Relaxed structures: P21/c NdPO4(001) on F-43m YNiBi(110)

2 cells of NdPO4(001) on 3 of YNiBi(110), with [100] along [001]; the film is strained by +0.6% and −1.8% in the plane and +0.6% along its normal. The learned potential PET-MAD placed the film on the substrate, for up to three pairs of terminations. DFT then relaxed up to 6 Å on each side of the interface, with the rest of the substrate held and the rest of the film rigid, and the same atoms of each slab alone.

The interface (30 Bi, 24 Nd, 30 Ni, 96 O, 24 P and 30 Y atoms), relaxed in r2SCAN+rVV10:
234
Lattice="0 6.4275 0 -13.6348 0 0 0 0 56" pbc="T T F"
Bi -11.362 0.04 6.982
Bi -6.817 0.04 6.982
Bi -2.272 0.04 6.982
Y -11.365 3.206 7.153
Y -6.82 3.206 7.153
Y -2.275 3.206 7.153
Ni -9.093 1.529 7.307
Ni -4.548 1.529 7.307
Ni -0.004 1.529 7.307
Bi -9.092 3.231 9.39
Bi -4.548 3.231 9.39
Bi -0.003 3.231 9.39
Ni -11.363 4.821 9.36
Ni -6.818 4.821 9.36
Ni -2.273 4.821 9.36
Y -9.091 6.426 9.37
Y -4.546 6.426 9.37
Y -0.001 6.426 9.37
Bi -11.362 0 11.667
Bi -6.817 0 11.667
Bi -2.272 0 11.667
Ni -9.09 1.607 11.667
Ni -4.545 1.607 11.667
Ni 0 1.607 11.667
Y -11.362 3.214 11.667
Y -6.817 3.214 11.667
Y -2.272 3.214 11.667
Y -9.09 0 13.94
Y -4.545 0 13.94
Y 0 0 13.94
Bi -9.09 3.214 13.94
Bi -4.545 3.214 13.94
Bi 0 3.214 13.94
Ni -11.362 4.821 13.94
Ni -6.817 4.821 13.94
Ni -2.272 4.821 13.94
Bi -11.362 0 16.212
Bi -6.817 0 16.212
Bi -2.272 0 16.212
Ni -9.09 1.607 16.212
Ni -4.545 1.607 16.212
Ni 0 1.607 16.212
Y -11.362 3.214 16.212
Y -6.817 3.214 16.212
Y -2.272 3.214 16.212
Y -9.09 0 18.485
Y -4.545 0 18.485
Y 0 0 18.485
Bi -9.09 3.214 18.485
Bi -4.545 3.214 18.485
Bi 0 3.214 18.485
Ni -11.362 4.821 18.485
Ni -6.817 4.821 18.485
Ni -2.272 4.821 18.485
Bi -11.362 0 20.757
Bi -6.817 0 20.757
Bi -2.272 0 20.757
Ni -9.09 1.607 20.757
Ni -4.545 1.607 20.757
Ni 0 1.607 20.757
Y -11.362 3.214 20.757
Y -6.817 3.214 20.757
Y -2.272 3.214 20.757
Bi -13.63 3.216 23.017
Bi -9.081 3.224 23.031
Bi -4.559 3.2 23.027
Ni -11.343 4.84 23.02
Ni -6.82 4.829 23.025
Ni -2.287 4.823 23.01
Y -4.566 6.418 23.028
Y 0.001 6.417 23.03
Y -9.066 0.016 23.051
Ni -0.003 1.582 25.226
Bi -2.344 0.011 25.297
Bi -11.301 0.059 25.312
Ni -4.554 1.542 25.337
Ni -9.072 1.588 25.343
Y -6.82 3.223 25.311
Y -2.299 3.204 25.264
Y -11.336 3.251 25.292
Bi -6.797 0.02 25.361
Ni -6.809 4.67 27.358
Ni -2.336 4.713 27.359
Ni -11.335 4.802 27.363
Y -0.018 6.349 27.377
Bi 0.001 3.205 27.472
Bi -4.557 3.134 27.62
Y -9.013 0.093 27.726
Bi -9.103 3.3 27.744
Y -4.556 6.361 27.772
O -7.133 0.399 29.228
O -0.416 0.408 29.5
O -9.91 0.329 29.891
O -3.422 0.394 29.852
O -5.559 5.044 29.995
O -12.401 5 30.091
Nd -6.848 2.665 30.318
P -6.777 5.89 30.421
Nd -13.626 2.584 30.629
P -13.598 5.827 30.579
O -11.316 2.286 30.74
O -7.868 4.86 30.764
O -1.064 4.802 30.901
O -4.605 2.38 30.974
Nd -10.236 4.549 31.032
P -10.181 1.295 31.052
P -3.486 1.332 31.062
Nd -3.432 4.578 31.067
O -2.24 2.225 31.3
O -8.998 2.223 31.437
O -6.498 0.419 31.575
O -13.294 0.338 31.747
O -10.486 0.386 32.261
O -3.631 0.404 32.291
O -12.041 4.353 32.638
O -5.232 4.463 32.652
O -0.021 2.543 33.24
O -6.829 2.583 33.185
O -9.363 4.383 33.288
O -2.547 4.369 33.298
P -5.66 3.436 33.723
Nd -5.595 0.174 33.847
P -12.471 3.395 33.759
Nd -12.387 0.135 33.906
O -11.379 2.38 34.14
O -4.561 2.416 34.09
O -7.958 6.33 34.124
O -1.138 6.323 34.142
Nd -8.986 2.148 34.301
Nd -2.201 2.126 34.332
P -9.044 5.3 34.473
P -2.23 5.296 34.475
O -12.843 4.332 34.9
O -6.026 4.332 34.9
O -10.233 6.158 34.985
O -3.415 6.158 34.985
O -8.682 4.319 35.604
O -1.865 4.319 35.604
O -7.162 1.984 35.895
O -0.344 1.984 35.895
O -12.426 0.146 36.512
O -5.609 0.146 36.512
O -9.815 1.971 36.597
O -2.998 1.971 36.597
P -13.607 1.013 37.019
P -6.79 1.013 37.019
Nd -6.822 4.199 37.187
Nd -0.004 4.199 37.187
O -11.309 3.868 37.362
O -4.492 3.868 37.362
O -7.871 6.426 37.367
O -1.054 6.426 37.367
Nd -10.252 6.144 37.617
Nd -3.434 6.144 37.617
P -10.184 2.9 37.743
P -3.366 2.9 37.743
O -13.322 1.896 38.222
O -6.504 1.896 38.222
O -9.046 3.792 38.262
O -2.229 3.792 38.262
O -10.526 1.968 38.912
O -3.708 1.968 38.912
O -12.137 5.92 39.158
O -5.32 5.92 39.158
O -13.616 4.095 39.813
O -6.799 4.095 39.813
O -9.34 5.993 39.85
O -2.523 5.993 39.85
P -12.479 4.987 40.328
P -5.661 4.987 40.328
Nd -12.408 1.741 40.454
Nd -5.591 1.741 40.454
O -7.972 1.462 40.702
O -1.154 1.462 40.702
O -11.352 4.019 40.709
O -4.535 4.019 40.709
Nd -9.024 3.691 40.886
Nd -2.206 3.691 40.886
P -9.052 0.45 41.052
P -2.235 0.45 41.052
O -12.843 5.919 41.474
O -6.026 5.919 41.474
O -10.233 1.318 41.558
O -3.415 1.318 41.558
O -8.682 5.907 42.178
O -1.865 5.907 42.178
O -7.162 3.571 42.468
O -0.344 3.571 42.468
O -12.426 1.734 43.085
O -5.609 1.734 43.085
O -9.815 3.558 43.171
O -2.998 3.558 43.171
P -13.621 2.578 43.582
P -6.803 2.578 43.582
Nd -6.844 5.75 43.819
Nd -0.027 5.75 43.819
O -7.899 1.558 43.915
O -1.082 1.558 43.915
O -11.303 5.441 43.894
O -4.485 5.441 43.894
Nd -10.25 1.274 44.253
Nd -3.433 1.274 44.253
P -10.226 4.449 44.335
P -3.409 4.449 44.335
O -13.341 3.445 44.807
O -6.523 3.445 44.807
O -9.098 5.34 44.928
O -2.28 5.34 44.928
O -10.66 3.486 45.444
O -3.842 3.486 45.444
O -12.229 0.889 45.78
O -5.412 0.889 45.78
O -9.377 1.257 46.565
O -2.559 1.257 46.565
O -6.893 5.519 46.641
O -0.076 5.519 46.641
P -12.548 0.042 47.042
P -5.731 0.042 47.042
Nd -12.494 3.146 47.094
Nd -5.676 3.146 47.094
O -11.426 5.475 47.399
O -4.608 5.475 47.399
Nd -9.112 5.323 47.566
Nd -2.295 5.323 47.566
O -7.994 3.05 47.767
O -1.176 3.05 47.767
P -9.17 2.028 47.905
P -2.353 2.028 47.905
O -12.851 0.994 48.161
O -6.034 0.994 48.161
O -10.349 2.985 48.215
O -3.531 2.985 48.215
O -8.968 0.905 48.913
O -2.151 0.905 48.913

The strained slab of P21/c NdPO4(001) alone (24 Nd, 96 O and 24 P atoms), relaxed in r2SCAN+rVV10:
144
Lattice="0 6.4275 0 -13.6348 0 0 0 0 33.6" pbc="T T F"
O -6.89 0.561 7.09
O -0.073 0.561 7.091
O -9.855 0.394 7.745
O -3.038 0.393 7.745
O -12.304 4.899 7.762
O -5.486 4.899 7.762
P -13.488 5.845 8.079
P -6.67 5.845 8.079
O -7.837 4.801 8.218
O -1.02 4.801 8.218
Nd -13.533 2.539 8.415
Nd -6.716 2.539 8.415
O -11.227 2.398 8.518
O -4.41 2.398 8.518
Nd -10.159 4.712 8.829
Nd -3.342 4.712 8.829
P -10.122 1.371 8.854
P -3.304 1.371 8.854
O -8.941 2.313 9.239
O -2.123 2.313 9.238
O -13.286 0.199 9.417
O -6.469 0.199 9.417
O -10.438 0.522 10.12
O -3.62 0.522 10.12
O -11.931 4.395 10.446
O -5.113 4.395 10.446
O -13.536 2.538 10.936
O -6.719 2.538 10.936
O -9.26 4.428 11.037
O -2.442 4.428 11.037
P -12.391 3.416 11.531
P -5.574 3.416 11.531
Nd -12.373 0.148 11.629
Nd -5.555 0.148 11.629
O -11.328 2.402 11.965
O -4.51 2.402 11.965
O -7.92 6.363 11.96
O -1.102 6.363 11.96
Nd -8.969 2.152 12.072
Nd -2.152 2.152 12.072
P -9.007 5.321 12.257
P -2.19 5.32 12.257
O -12.827 4.327 12.666
O -6.01 4.327 12.666
O -10.217 6.153 12.751
O -3.399 6.153 12.751
O -8.666 4.315 13.37
O -1.849 4.315 13.37
O -7.146 1.979 13.661
O -0.328 1.979 13.661
O -12.411 0.142 14.278
O -5.593 0.142 14.278
O -9.799 1.967 14.363
O -2.982 1.967 14.363
P -13.591 1.009 14.785
P -6.774 1.009 14.785
Nd -13.623 4.194 14.953
Nd -6.806 4.194 14.953
O -11.294 3.864 15.128
O -4.476 3.864 15.128
O -7.855 6.422 15.132
O -1.038 6.422 15.132
Nd -10.236 6.14 15.383
Nd -3.418 6.14 15.383
P -10.168 2.896 15.509
P -3.35 2.896 15.509
O -13.306 1.891 15.988
O -6.489 1.891 15.988
O -9.03 3.787 16.027
O -2.213 3.787 16.027
O -10.51 1.963 16.678
O -3.692 1.963 16.678
O -12.121 5.915 16.924
O -5.304 5.915 16.924
O -13.601 4.09 17.579
O -6.783 4.09 17.579
O -9.324 5.988 17.616
O -2.507 5.988 17.616
P -12.463 4.983 18.094
P -5.645 4.983 18.094
Nd -12.392 1.736 18.22
Nd -5.575 1.736 18.22
O -7.956 1.458 18.468
O -1.138 1.458 18.468
O -11.337 4.015 18.475
O -4.519 4.015 18.475
Nd -9.008 3.687 18.652
Nd -2.19 3.687 18.652
P -9.036 0.445 18.818
P -2.219 0.445 18.818
O -12.827 5.915 19.24
O -6.01 5.915 19.24
O -10.217 1.313 19.324
O -3.399 1.313 19.324
O -8.666 5.902 19.944
O -1.849 5.902 19.944
O -7.146 3.567 20.234
O -0.328 3.567 20.234
O -12.411 1.729 20.851
O -5.593 1.729 20.851
O -9.799 3.554 20.937
O -2.982 3.554 20.937
P -13.605 2.574 21.348
P -6.787 2.574 21.348
Nd -6.828 5.746 21.584
Nd -0.011 5.746 21.584
O -7.883 1.554 21.681
O -1.066 1.554 21.681
O -11.287 5.437 21.66
O -4.469 5.437 21.66
Nd -10.234 1.27 22.019
Nd -3.417 1.27 22.019
P -10.21 4.444 22.101
P -3.393 4.444 22.101
O -13.325 3.44 22.573
O -6.507 3.44 22.573
O -9.082 5.336 22.694
O -2.264 5.336 22.694
O -10.644 3.482 23.21
O -3.826 3.482 23.21
O -12.214 0.884 23.546
O -5.396 0.884 23.546
O -9.361 1.252 24.331
O -2.543 1.252 24.331
O -6.877 5.514 24.407
O -0.06 5.514 24.407
P -12.532 0.037 24.808
P -5.715 0.037 24.808
Nd -12.478 3.141 24.86
Nd -5.66 3.141 24.86
O -11.41 5.471 25.165
O -4.593 5.471 25.165
Nd -9.097 5.318 25.332
Nd -2.279 5.318 25.332
O -7.978 3.046 25.533
O -1.16 3.046 25.533
P -9.155 2.024 25.671
P -2.337 2.024 25.671
O -12.835 0.99 25.927
O -6.018 0.99 25.927
O -10.333 2.98 25.98
O -3.516 2.98 25.98
O -8.952 0.9 26.679
O -2.135 0.9 26.679
